Relaxed point defects in Mg3NF3 (Pm-3m)

Each is one defect in a periodic cell, named by the atoms that it adds and removes. Nearby atoms may have rearranged, and its site needn't be the most stable one. Unless it was free, the lattice is the bulk crystal's, which may come from another functional.

One N vacancy (F36Mg36N11), relaxed in r2SCAN:
83
Lattice="4.2054 8.4108 4.2054 4.2054 4.2054 -8.4108 -12.6162 0 12.6162" pbc="T T T"
F 2.11 4.208 -4.217
F 4.234 6.308 -4.234
F 0.004 4.201 -2.108
Mg 2.108 4.21 -2.123
Mg 0.006 6.289 -2.102
N 2.107 6.308 -2.107
Mg 2.123 8.406 -2.108
F 4.217 8.409 -2.11
Mg 4.214 10.513 -2.106
N 6.316 10.514 -2.111
F 0.014 2.086 0.014
F -2.108 4.201 0.004
F 2.116 4.204 0.005
Mg -2.102 6.289 0.006
F 0 6.308 0
Mg 2.102 6.327 -0.006
F 2.108 8.415 -0.004
Mg 2.117 10.512 0.002
F 4.211 10.514 -0.005
N -2.121 2.105 2.103
Mg -0.067 2.119 2.098
F -4.217 4.208 2.11
Mg -2.123 4.21 2.108
F 0.005 4.204 2.116
Mg 2.088 4.271 2.088
N -2.107 6.308 2.107
Mg -0.006 6.327 2.102
N 2.102 6.327 2.102
Mg -2.108 8.406 2.123
F -0.004 8.415 2.108
Mg 2.103 8.42 2.103
F 4.21 8.416 2.107
Mg 0.002 10.512 2.117
N 2.103 10.514 2.103
Mg 4.203 10.515 2.088
Mg 2.102 12.607 2.102
F -4.214 2.1 4.207
Mg -2.116 2.106 4.206
F -6.317 4.246 4.248
F -2.103 4.205 4.205
F -4.234 6.308 4.234
Mg -2.09 6.304 4.205
F 0.008 6.31 4.203
Mg 2.104 6.322 4.204
F -2.11 8.409 4.217
F 2.107 8.416 4.21
Mg -2.106 10.513 4.214
F -0.005 10.514 4.211
Mg 2.088 10.515 4.203
N -6.307 2.084 6.309
Mg -6.294 4.14 6.323
F -8.368 4.246 6.299
F -4.21 4.206 6.294
Mg -4.139 6.292 6.313
N -2.084 6.305 6.308
F -4.248 8.371 6.317
Mg -2.093 8.41 6.31
F 0 8.411 6.308
Mg 2.093 8.412 6.306
N -2.111 10.514 6.316
Mg -0.009 10.514 6.312
F -8.409 2.1 8.403
F -6.322 4.206 8.406
F -4.22 6.324 8.397
F -6.299 8.371 8.368
F -2.107 8.406 8.406
F -4.205 10.514 8.411
Mg -2.104 10.499 8.412
Mg -6.303 6.292 8.477
N -10.513 2.105 10.495
Mg -8.41 2.106 10.5
F -8.411 4.205 10.514
Mg -8.411 6.304 10.527
N -6.309 6.305 10.532
Mg -6.306 8.41 10.523
F -4.21 8.406 10.509
Mg -4.204 10.499 10.512
Mg -10.518 2.119 12.55
F -8.413 6.31 12.624
F -6.308 8.411 12.616
Mg -6.305 10.514 12.607
Mg -8.412 6.322 14.72
Mg -6.31 8.412 14.709

One interstitial H atom (F36HMg36N12, charge +1), loosely relaxed in r2SCAN:
85
Lattice="4.2054 8.4108 4.2054 4.2054 4.2054 -8.4108 -4.2054 8.4108 -4.2054" pbc="T T T"
Mg 2.11 8.432 -10.504
Mg -0.004 10.513 -10.496
F -0.009 12.601 -10.525
Mg 2.099 12.607 -10.515
N 2.102 14.7 -10.513
Mg 2.112 16.759 -10.502
F 4.14 18.899 -8.473
Mg 2.107 6.324 -8.413
F 4.2 6.302 -8.415
F 2.113 8.424 -8.403
Mg -2.101 10.52 -8.388
F -0.004 10.515 -8.399
Mg 2.091 10.52 -8.406
F 4.253 10.521 -8.362
F 2.104 12.614 -8.405
Mg 2.102 14.7 -8.409
F 2.09 16.832 -8.422
Mg 2.106 4.201 -6.297
Mg 0.02 6.315 -6.304
N 2.114 6.305 -6.318
Mg 4.206 6.294 -6.31
Mg -2.095 8.407 -6.304
F 0.004 8.412 -6.303
Mg 2.099 8.413 -6.309
F 4.257 8.46 -6.309
N -2.114 10.511 -6.294
Mg -0.007 10.511 -6.3
N 2.091 10.517 -6.302
Mg 4.147 10.526 -6.296
F -0.007 12.619 -6.298
Mg 2.084 12.618 -6.305
F 4.221 12.607 -6.32
N 2.103 14.719 -6.306
Mg 4.194 14.769 -6.316
N 6.298 14.763 -6.317
Mg 2.092 16.809 -6.255
F 4.194 16.838 -6.305
H 6.875 11.085 -5.737
F 6.287 12.549 -4.273
F 2.105 4.207 -4.2
Mg -2.089 6.307 -4.209
F 0.01 6.31 -4.208
Mg 2.11 6.306 -4.212
F 4.213 6.308 -4.209
F -2.117 8.395 -4.213
F 2.112 8.413 -4.211
Mg -2.107 10.499 -4.203
F -0.005 10.514 -4.197
Mg 2.087 10.511 -4.202
F 4.221 10.498 -4.215
F 2.116 12.614 -4.204
F -0.01 14.704 -4.19
Mg 2.152 14.709 -4.215
F 4.222 14.721 -4.216
F 2.1 16.811 -4.186
Mg 6.234 10.433 -4.07
Mg 0.132 14.638 -2.178
Mg -0.004 2.119 -2.097
F 0.006 4.219 -2.091
Mg 2.101 4.208 -2.105
N -2.105 6.31 -2.104
Mg 0.003 6.315 -2.114
N 2.107 6.312 -2.115
Mg 4.207 6.306 -2.117
F 0.005 8.409 -2.101
Mg 2.104 8.412 -2.119
F 4.206 8.409 -2.088
Mg 0 10.495 -2.103
N 2.103 10.514 -2.101
Mg 4.194 10.504 -2.052
N 6.296 10.501 -2.059
F -0.012 12.625 -2.115
Mg 2.154 12.604 -2.112
F 4.224 12.606 -2.104
N 2.142 14.707 -2.114
Mg 2.113 6.321 -0.059
F 2.09 8.402 0.015
F -0.001 10.525 0
F 4.193 10.516 0.018
Mg 2.093 10.565 -0.01
F 2.103 12.632 -0.01
F 2.101 4.255 0.053
Mg 2.028 8.547 2.027
N 2.096 6.297 2.094
F 4.137 8.347 2.083

One interstitial H atom (F78HMg78N26, charge -1), relaxed in r2SCAN:
183
Lattice="12.6162 4.2054 0 0 12.6162 -4.2054 4.2054 0 12.6162" pbc="T T T"
Mg 2.102 8.408 -2.103
F 4.212 8.404 -2.094
Mg 6.316 8.408 -2.102
N 2.105 10.503 -2.096
Mg 4.213 10.507 -2.1
N 6.316 10.509 -2.103
Mg 8.416 10.507 -2.103
N 10.514 10.517 -2.106
Mg 2.128 12.609 -2.112
Mg 6.312 12.615 -2.096
F 8.412 12.616 -2.104
Mg 10.516 12.618 -2.108
F 12.614 12.613 -2.1
Mg 8.412 14.722 -2.108
N 10.515 14.721 -2.106
Mg 12.619 14.724 -2.112
F 4.24 12.61 -2.013
Mg 1.974 2 -0.027
F 4.233 2.132 -0.001
F 2.139 4.23 -0.002
F 6.319 4.211 0.001
F 10.469 4.202 0.004
Mg 2.103 6.3 -0.002
F 4.213 6.312 -0.001
Mg 6.314 6.31 0
F 8.41 6.312 0.003
Mg 10.537 6.331 0.007
F 2.1 8.403 0.001
F 6.317 8.41 0.001
F 10.413 8.448 0.003
Mg 2.1 10.509 -0.003
F 4.209 10.501 0.003
Mg 6.311 10.514 -0.001
F 8.407 10.528 0
Mg 10.506 10.516 -0.001
F 12.61 10.502 0.003
F 2.104 12.613 0.001
F 6.317 12.617 0.004
F 10.513 12.617 -0.002
F 8.411 14.722 -0.004
Mg 10.513 14.721 -0.004
F 12.612 14.714 -0.001
F 12.525 6.848 0.119
N 2.092 2.094 2.089
Mg 4.198 2.098 2.066
N 6.31 2.104 2.1
Mg 2.098 4.2 2.071
F 4.206 4.207 2.102
Mg 6.306 4.205 2.102
F 8.408 4.206 2.107
Mg 10.519 4.21 2.094
F 12.614 4.203 2.13
N 2.103 6.308 2.101
Mg 4.205 6.304 2.099
N 6.308 6.309 2.104
Mg 8.41 6.308 2.102
N 10.504 6.311 2.113
Mg 12.607 6.341 2.101
Mg 2.102 8.407 2.099
F 4.206 8.401 2.084
Mg 6.308 8.414 2.111
F 8.405 8.415 2.114
Mg 10.509 8.419 2.104
N 2.098 10.51 2.093
Mg 4.204 10.504 2.098
N 6.308 10.515 2.098
Mg 8.407 10.517 2.107
N 10.508 10.521 2.105
Mg 12.614 10.516 2.11
F 4.2 12.612 2.109
Mg 6.308 12.62 2.105
F 8.413 12.62 2.093
Mg 10.51 12.621 2.101
F 12.613 12.616 2.098
N 10.512 14.722 2.098
Mg 12.612 14.718 2.099
F 12.609 8.452 2.216
Mg 2.103 2.101 4.194
F 4.202 2.11 4.198
Mg 6.299 2.105 4.199
F 2.11 4.204 4.2
F 6.307 4.211 4.204
F 10.507 4.205 4.207
Mg 2.101 6.3 4.201
F 4.205 6.312 4.203
Mg 6.308 6.314 4.206
F 8.406 6.309 4.21
Mg 10.511 6.309 4.208
F 12.611 6.313 4.212
F 6.317 8.415 4.207
F 10.498 8.415 4.212
F 4.2 10.39 4.159
Mg 6.302 10.547 4.207
F 8.409 10.517 4.206
Mg 10.507 10.517 4.207
F 12.614 10.528 4.211
F 6.347 12.618 4.173
F 10.516 12.618 4.201
F 14.706 12.607 4.2
Mg 10.506 14.72 4.203
F 12.608 14.707 4.197
Mg 14.713 14.715 4.194
F 4.107 12.494 5.732
Mg 4.205 2.106 6.307
N 6.307 2.108 6.298
Mg 8.409 2.105 6.307
F 4.205 4.214 6.298
Mg 6.307 4.209 6.31
F 8.412 4.211 6.303
Mg 10.511 4.208 6.305
F 12.606 4.206 6.287
Mg 14.71 4.206 6.301
Mg 4.205 6.312 6.306
N 6.308 6.315 6.307
Mg 8.409 6.315 6.31
N 10.512 6.313 6.309
Mg 12.617 6.311 6.31
N 14.718 6.311 6.299
F 4.2 8.404 6.302
Mg 6.305 8.421 6.31
F 8.406 8.417 6.303
Mg 10.502 8.417 6.307
F 12.613 8.413 6.302
Mg 14.719 8.41 6.304
Mg 4.197 10.517 6.271
N 6.298 10.528 6.314
N 10.515 10.516 6.307
Mg 12.616 10.515 6.306
N 14.719 10.511 6.305
Mg 8.403 10.553 6.312
F 8.44 12.618 6.28
Mg 10.508 12.619 6.308
F 12.612 12.612 6.31
Mg 14.714 12.613 6.306
N 10.519 14.721 6.306
Mg 12.617 14.722 6.307
N 14.712 14.709 6.304
Mg 6.175 12.642 6.408
F 4.203 2.145 8.382
Mg 6.302 2.095 8.409
F 8.423 2.108 8.394
F 6.315 4.222 8.394
F 10.519 4.209 8.405
F 14.606 4.202 8.368
F 4.203 6.317 8.405
Mg 6.308 6.308 8.41
F 8.415 6.315 8.41
Mg 10.521 6.31 8.411
F 12.62 6.318 8.411
Mg 14.743 6.304 8.409
F 6.31 8.408 8.411
F 10.527 8.406 8.411
F 14.715 8.412 8.407
F 8.443 10.423 8.416
F 4.201 10.477 8.413
Mg 6.33 10.526 8.416
Mg 10.515 10.508 8.41
F 12.617 10.512 8.409
Mg 14.719 10.509 8.409
F 10.506 12.612 8.417
F 14.714 12.612 8.409
F 12.614 14.714 8.411
Mg 14.725 14.726 8.406
F 6.791 12.524 8.51
N 6.337 2.132 10.481
Mg 8.407 2.088 10.527
F 4.204 4.229 10.477
Mg 6.304 4.203 10.519
F 8.426 4.22 10.507
Mg 10.512 4.205 10.512
F 12.614 4.204 10.509
Mg 14.744 4.196 10.482
Mg 4.206 6.302 10.512
N 6.311 6.312 10.511
Mg 8.415 6.304 10.514
N 10.521 6.309 10.512
Mg 12.629 6.3 10.519
N 14.736 6.298 10.519
F 12.623 8.406 10.507
Mg 14.745 8.407 10.517
Mg 4.229 2.016 10.596
H 4.731 0.603 11.976
Mg 10.509 2.104 12.614

One interstitial H atom (F78HMg78N26, atomic moments summing to 0.6 μB), relaxed in r2SCAN:
183
Lattice="12.6162 4.2054 0 0 12.6162 -4.2054 4.2054 0 12.6162" pbc="T T T"
H 0.002 12.61 -4.194
Mg 0 6.309 -2.102
Mg 2.102 8.406 -2.104
F 4.204 8.412 -2.101
Mg 6.308 8.411 -2.102
N 2.102 10.514 -2.102
Mg 4.21 10.514 -2.102
N 6.311 10.513 -2.102
Mg 8.412 10.513 -2.102
N 10.513 10.513 -2.102
Mg 2.112 12.617 -2.091
F 4.209 12.616 -2.09
Mg 6.307 12.616 -2.101
F 8.41 12.617 -2.101
Mg 10.512 12.612 -2.103
F 12.616 12.611 -2.09
Mg 8.406 14.72 -2.102
N 10.512 14.718 -2.101
Mg 12.615 14.708 -2.092
Mg 2.114 2.112 0.001
F 4.21 2.114 0.001
Mg 6.308 2.103 0
F 2.114 4.209 0.001
F 6.311 4.206 0
F 10.405 4.206 0.001
Mg 2.103 6.307 0.001
F 4.206 6.309 0.001
Mg 6.307 6.309 0
F 8.406 6.32 0
Mg 10.502 6.319 0.001
F 12.616 6.416 0.001
F 2.104 8.41 -0.001
F 6.307 8.411 0
F 10.502 8.415 0.002
Mg 2.102 10.513 0.005
F 4.205 10.512 0.001
Mg 6.309 10.513 -0.001
F 8.411 10.515 0.001
Mg 10.514 10.513 0.001
F 12.617 10.511 0.001
F 2.114 12.616 0.006
F 6.308 12.616 0.002
F 10.512 12.616 0
F 8.412 14.718 0
Mg 10.514 14.719 0.006
F 12.616 14.705 0.005
N 2.102 2.103 2.102
Mg 4.209 2.102 2.105
N 6.307 2.103 2.103
Mg 2.103 4.21 2.103
F 4.205 4.205 2.104
Mg 6.308 4.206 2.103
F 8.407 4.207 2.114
Mg 10.504 4.205 2.114
N 2.103 6.311 2.104
Mg 4.204 6.309 2.104
N 6.305 6.309 2.103
Mg 8.406 6.308 2.103
N 10.513 6.308 2.103
Mg 12.616 6.319 2.114
Mg 2.103 8.412 2.104
F 4.205 8.412 2.102
Mg 6.308 8.411 2.102
F 8.411 8.411 2.105
Mg 10.514 8.416 2.104
F 12.616 8.415 2.115
N 2.103 10.513 2.104
Mg 4.205 10.514 2.104
N 6.308 10.513 2.1
Mg 8.411 10.514 2.103
N 10.513 10.516 2.104
Mg 12.616 10.514 2.104
F 4.206 12.617 2.107
Mg 6.308 12.616 2.103
F 8.41 12.617 2.102
Mg 10.512 12.618 2.104
F 12.616 12.615 2.104
N 10.513 14.719 2.106
Mg 12.616 14.718 2.102
F 12.615 4.205 2.218
Mg 2.101 2.102 4.209
F 4.204 2.104 4.207
Mg 6.308 2.103 4.205
F 2.103 4.204 4.205
F 6.307 4.205 4.205
F 10.5 4.205 4.211
Mg 2.102 6.308 4.206
F 4.205 6.307 4.206
Mg 6.307 6.308 4.206
F 8.411 6.31 4.205
Mg 10.513 6.307 4.211
F 12.615 6.321 4.211
F 6.31 8.412 4.206
F 10.511 8.41 4.206
F 4.206 10.503 4.202
Mg 6.308 10.514 4.201
F 8.41 10.512 4.207
Mg 10.514 10.514 4.206
F 12.616 10.514 4.206
F 6.319 12.617 4.201
F 10.514 12.616 4.207
F 14.718 12.617 4.207
Mg 10.513 14.719 4.207
F 12.617 14.717 4.205
Mg 14.72 14.719 4.203
F 4.205 12.617 6.205
Mg 2.102 0 6.309
Mg 4.205 2.104 6.309
N 6.308 2.103 6.306
Mg 8.411 2.103 6.309
F 4.206 4.207 6.308
Mg 6.309 4.204 6.307
F 8.41 4.205 6.31
Mg 10.513 4.205 6.309
F 12.615 4.205 6.305
Mg 4.205 6.308 6.308
N 6.308 6.305 6.308
Mg 8.41 6.307 6.309
N 10.512 6.308 6.312
Mg 12.616 6.307 6.309
N 14.719 6.308 6.309
F 4.205 8.406 6.296
Mg 6.307 8.406 6.309
F 8.409 8.411 6.307
Mg 10.513 8.41 6.31
F 12.616 8.41 6.31
Mg 14.718 8.41 6.308
Mg 4.204 10.503 6.299
N 6.308 10.514 6.308
Mg 8.416 10.513 6.309
N 10.516 10.513 6.308
Mg 12.617 10.512 6.308
N 14.718 10.51 6.308
Mg 6.319 12.616 6.298
F 8.415 12.615 6.297
Mg 10.514 12.616 6.309
F 12.616 12.616 6.307
Mg 14.719 12.611 6.309
N 10.513 14.719 6.308
Mg 12.612 14.719 6.307
N 14.718 14.718 6.309
F 4.206 2.114 8.407
Mg 6.308 2.103 8.407
F 8.409 2.103 8.412
F 6.309 4.205 8.412
F 10.513 4.206 8.41
F 14.708 4.206 8.407
F 4.204 6.311 8.411
Mg 6.307 6.308 8.411
F 8.41 6.307 8.411
Mg 10.512 6.309 8.413
F 12.616 6.309 8.411
Mg 14.719 6.31 8.408
F 6.32 8.405 8.41
F 10.514 8.411 8.412
F 14.717 8.412 8.412
F 4.205 10.4 8.411
Mg 6.319 10.502 8.411
F 8.415 10.501 8.412
Mg 10.514 10.513 8.412
F 12.615 10.513 8.411
Mg 14.718 10.514 8.411
F 6.421 12.616 8.411
F 10.51 12.616 8.412
F 14.706 12.612 8.411
F 12.612 14.708 8.411
Mg 14.709 14.709 8.412
Mg 4.206 2.114 10.504
N 6.308 2.101 10.515
Mg 8.415 2.101 10.514
F 4.206 4.211 10.503
Mg 6.309 4.209 10.514
F 8.411 4.204 10.512
Mg 10.514 4.206 10.513
F 12.612 4.206 10.502
Mg 14.709 4.204 10.505
N 6.308 6.307 10.514
Mg 8.41 6.308 10.514
N 10.511 6.308 10.514
Mg 12.612 6.308 10.514
N 14.72 6.307 10.515
F 12.617 8.409 10.514
Mg 14.719 8.414 10.515
